Relaxed structures: Fm-3m VH2(111) on P6/mmm HfB2(10-11)

9 cells of VH2(111) on 5 of HfB2(10-11), with [1-10] along [10-1-2]; the film is strained by +1.9% and −0.6% in the plane and −0.4% along its normal. The learned potential PET-MAD placed the film on the substrate, for up to three pairs of terminations. DFT then relaxed up to 6 Å on each side of the interface, with the rest of the substrate held and the rest of the film rigid, and the same atoms of each slab alone.

The interface (60 B, 72 H, 30 Hf and 36 V atoms), relaxed in r2SCAN+rVV10:
198
Lattice="0 8.8179 0 -7.8319 -4.4089 0 0 0 34.56" pbc="T T F"
B -7.83 -2.134 6.687
B -4.697 -2.134 6.687
B -6.264 2.275 6.687
B -3.131 2.275 6.687
B -1.565 6.684 6.687
Hf -7.831 0.425 6.944
Hf -4.698 0.425 6.944
Hf -1.565 0.425 6.944
Hf -6.265 4.834 6.944
Hf -3.132 4.834 6.944
B -6.264 -1.507 7.167
B -3.131 -1.507 7.167
B -7.83 2.902 7.167
B -4.697 2.902 7.167
B -1.565 2.902 7.167
B -6.266 -0.364 8.697
B -3.133 -0.364 8.697
B -4.699 4.045 8.697
B -1.566 4.045 8.697
B 0 8.454 8.697
Hf -4.7 -2.281 9.083
Hf -6.266 2.128 9.083
Hf -3.133 2.128 9.083
Hf -0.001 2.128 9.083
Hf -1.567 6.537 9.083
B -4.7 0.213 9.382
B -1.567 0.213 9.382
B -6.266 4.622 9.382
B -3.134 4.622 9.382
B -0.001 4.622 9.382
B -6.265 -3.082 10.833
B -4.699 1.327 10.833
B -1.566 1.327 10.833
B -3.132 5.736 10.833
B 0 5.736 10.833
Hf -6.266 -0.593 11.184
Hf -3.133 -0.593 11.184
Hf -4.699 3.816 11.184
Hf -1.566 3.816 11.184
Hf 0 8.225 11.184
B -4.699 -2.526 11.532
B -6.266 1.883 11.532
B -3.133 1.883 11.532
B 0 1.883 11.532
B -1.566 6.292 11.532
B -4.699 -1.413 12.958
B -6.266 2.996 12.958
B -3.133 2.996 12.958
B 0 2.996 12.958
B -1.566 7.405 12.958
Hf -6.259 -3.339 13.311
Hf -4.694 1.068 13.309
Hf -1.567 1.069 13.309
Hf -3.13 5.482 13.322
Hf -0.002 5.479 13.311
B -3.127 -0.852 13.671
B -6.258 -0.847 13.661
B -4.691 3.559 13.665
B -1.568 3.56 13.664
B 0 7.97 13.664
B -7.827 -4.153 15.106
B -6.266 0.257 15.103
B -3.127 0.26 15.103
B -4.696 4.67 15.105
B -1.569 4.673 15.104
Hf -7.824 -1.664 15.432
Hf -6.262 2.743 15.433
Hf -4.692 -1.665 15.475
Hf -3.127 2.748 15.453
Hf -1.563 7.153 15.482
B -4.686 0.824 15.802
B -1.559 0.82 15.811
B -6.245 5.236 15.798
B -3.128 5.238 15.833
B -0.013 5.237 15.8
B -6.254 -2.475 17.244
B -4.679 1.956 17.185
B -1.558 1.972 17.192
B -7.83 1.936 17.274
B -3.141 6.405 17.32
Hf -7.768 -4.348 17.6
Hf -3.136 0.032 17.605
Hf -6.304 0.081 17.575
Hf -4.671 4.419 17.583
Hf -1.581 4.414 17.57
B -6.22 2.507 17.779
B -0.006 2.499 17.787
B -4.757 -1.863 17.97
B -3.114 2.45 17.984
B -1.529 6.952 17.988
H -1.588 0.783 19.3
H -4.169 5.085 19.445
H -1.442 6.741 19.395
H -3.89 -0.397 19.466
H -6.553 0.774 19.501
H -4.168 2.389 19.544
H -6.931 3.946 19.474
H -1.442 3.896 19.508
H -6.637 -1.976 19.616
V -3.208 6.591 19.685
V -0.525 2.381 19.885
V -5.928 2.46 19.964
V -5.555 -0.664 20.104
V -3.209 3.727 20.064
V -5.873 5.345 20.079
V -0.514 5.341 20.087
V -0.815 8.26 20.139
V -3.178 1.06 20.196
H -4.775 -2.156 20.637
H -7.459 -0.585 20.649
H -7.593 2.429 20.631
H -2.304 5.281 20.61
H -7.625 -3.502 20.66
H -2.477 -0.612 20.663
H -4.935 0.957 20.68
H -2.182 2.422 20.675
H -4.983 3.847 20.659
H -0.572 2.384 21.834
H -3.189 6.742 21.777
H -5.795 -0.579 21.896
H -5.834 2.37 21.851
H -3.208 3.84 21.871
H -5.816 5.306 21.866
H -0.58 5.287 21.864
H -0.591 8.252 21.922
H -3.206 0.907 21.967
V -7.536 -3.477 22.448
V -4.901 -2.054 22.44
V -7.527 -0.578 22.445
V -7.538 2.356 22.441
V -4.94 3.838 22.44
V -2.305 5.3 22.42
V -2.322 -0.591 22.46
V -4.943 0.903 22.472
V -2.309 2.391 22.476
H -6.636 -2.034 23.043
H -4.05 -0.576 23.04
H -6.668 0.891 23.041
H -1.438 0.901 23.044
H -4.056 2.376 23.043
H -6.671 3.843 23.035
H -1.423 3.851 23.041
H -4.036 5.294 23.03
H -1.432 6.759 23.035
H -7.557 -3.524 24.262
H -4.947 -2.054 24.262
H -7.557 -0.584 24.262
H -2.336 -0.584 24.262
H -4.947 0.885 24.262
H -7.557 2.355 24.262
H -2.336 2.355 24.262
H -4.947 3.825 24.262
H -2.336 5.294 24.262
V -6.675 -2.053 24.843
V -4.065 -0.583 24.843
V -6.675 0.887 24.843
V -1.454 0.887 24.843
V -4.065 2.356 24.843
V -6.675 3.826 24.843
V -1.454 3.826 24.843
V -4.065 5.296 24.843
V -1.454 6.765 24.843
H -5.789 -0.583 25.443
H -3.179 0.887 25.443
H -5.789 2.356 25.443
H -0.568 2.356 25.443
H -3.179 3.826 25.443
H -5.789 5.295 25.443
H -0.568 5.295 25.443
H -3.179 6.765 25.443
H -0.568 8.235 25.443
H -6.671 -2.061 26.67
H -4.06 -0.592 26.67
H -6.671 0.878 26.67
H -1.449 0.878 26.67
H -4.06 2.348 26.67
H -6.671 3.817 26.67
H -1.449 3.817 26.67
H -4.06 5.287 26.67
H -1.449 6.757 26.67
V -5.781 -0.592 27.184
V -3.171 0.878 27.184
V -5.781 2.348 27.184
V -0.56 2.348 27.184
V -3.171 3.817 27.184
V -5.781 5.287 27.184
V -0.56 5.287 27.184
V -3.171 6.756 27.184
V -0.56 8.226 27.184
H -7.519 -3.53 27.944
H -4.909 -2.06 27.944
H -7.519 -0.591 27.944
H -2.298 -0.591 27.944
H -4.909 0.879 27.944
H -7.519 2.349 27.944
H -2.298 2.349 27.944
H -4.909 3.818 27.944
H -2.298 5.288 27.944

The strained slab of Fm-3m VH2(111) alone (72 H and 36 V atoms), relaxed in r2SCAN+rVV10:
108
Lattice="0 8.8179 0 -7.8319 -4.4089 0 0 0 21.6" pbc="T T F"
H -6.64 -2.033 6.461
H -4.029 -0.563 6.461
H -6.64 0.906 6.461
H -1.419 0.906 6.461
H -4.029 2.376 6.461
H -6.64 3.845 6.461
H -1.419 3.845 6.461
H -4.029 5.315 6.461
H -1.419 6.785 6.461
V -5.76 -0.562 7.27
V -3.15 0.907 7.27
V -5.761 2.377 7.27
V -0.539 2.377 7.27
V -3.15 3.847 7.27
V -5.76 5.316 7.27
V -0.539 5.316 7.27
V -3.15 6.786 7.27
V -0.539 8.256 7.27
H -7.483 -3.502 7.779
H -4.872 -2.032 7.779
H -7.483 -0.563 7.779
H -2.261 -0.562 7.779
H -4.872 0.907 7.779
H -7.483 2.377 7.779
H -2.261 2.377 7.779
H -4.872 3.846 7.779
H -2.261 5.316 7.779
H -5.771 -0.576 9.014
H -3.16 0.894 9.014
H -5.771 2.363 9.014
H -0.549 2.363 9.014
H -3.16 3.833 9.014
H -5.771 5.303 9.014
H -0.549 5.303 9.014
H -3.16 6.772 9.014
H -0.549 8.242 9.014
V -7.495 -3.515 9.6
V -4.884 -2.045 9.6
V -7.495 -0.576 9.6
V -2.274 -0.576 9.6
V -4.885 0.894 9.6
V -7.495 2.364 9.6
V -2.274 2.364 9.6
V -4.885 3.833 9.6
V -2.274 5.303 9.6
H -6.615 -2.042 10.187
H -4.004 -0.573 10.187
H -6.615 0.897 10.187
H -1.393 0.897 10.187
H -4.004 2.367 10.187
H -6.615 3.836 10.187
H -1.393 3.836 10.187
H -4.004 5.306 10.187
H -1.393 6.776 10.187
H -7.516 -3.521 11.414
H -4.906 -2.051 11.414
H -7.516 -0.582 11.414
H -2.295 -0.582 11.414
H -4.906 0.888 11.414
H -7.516 2.358 11.414
H -2.295 2.358 11.414
H -4.906 3.827 11.414
H -2.295 5.297 11.414
V -6.634 -2.05 11.995
V -4.024 -0.58 11.995
V -6.634 0.89 11.995
V -1.413 0.889 11.995
V -4.024 2.359 11.995
V -6.634 3.829 11.995
V -1.413 3.829 11.995
V -4.024 5.298 11.995
V -1.413 6.768 11.995
H -5.748 -0.581 12.595
H -3.138 0.889 12.595
H -5.748 2.359 12.595
H -0.527 2.359 12.595
H -3.138 3.828 12.595
H -5.748 5.298 12.595
H -0.527 5.298 12.595
H -3.138 6.768 12.595
H -0.527 8.237 12.595
H -6.63 -2.058 13.822
H -4.019 -0.589 13.822
H -6.63 0.881 13.822
H -1.408 0.881 13.822
H -4.019 2.35 13.822
H -6.63 3.82 13.822
H -1.408 3.82 13.822
H -4.019 5.29 13.822
H -1.408 6.759 13.822
V -5.74 -0.589 14.336
V -3.13 0.881 14.336
V -5.74 2.35 14.336
V -0.519 2.35 14.336
V -3.13 3.82 14.336
V -5.74 5.289 14.336
V -0.519 5.29 14.336
V -3.13 6.759 14.336
V -0.519 8.229 14.336
H -7.479 -3.527 15.096
H -4.868 -2.058 15.096
H -7.479 -0.588 15.096
H -2.257 -0.588 15.096
H -4.868 0.882 15.096
H -7.479 2.351 15.096
H -2.257 2.351 15.096
H -4.868 3.821 15.096
H -2.257 5.291 15.096
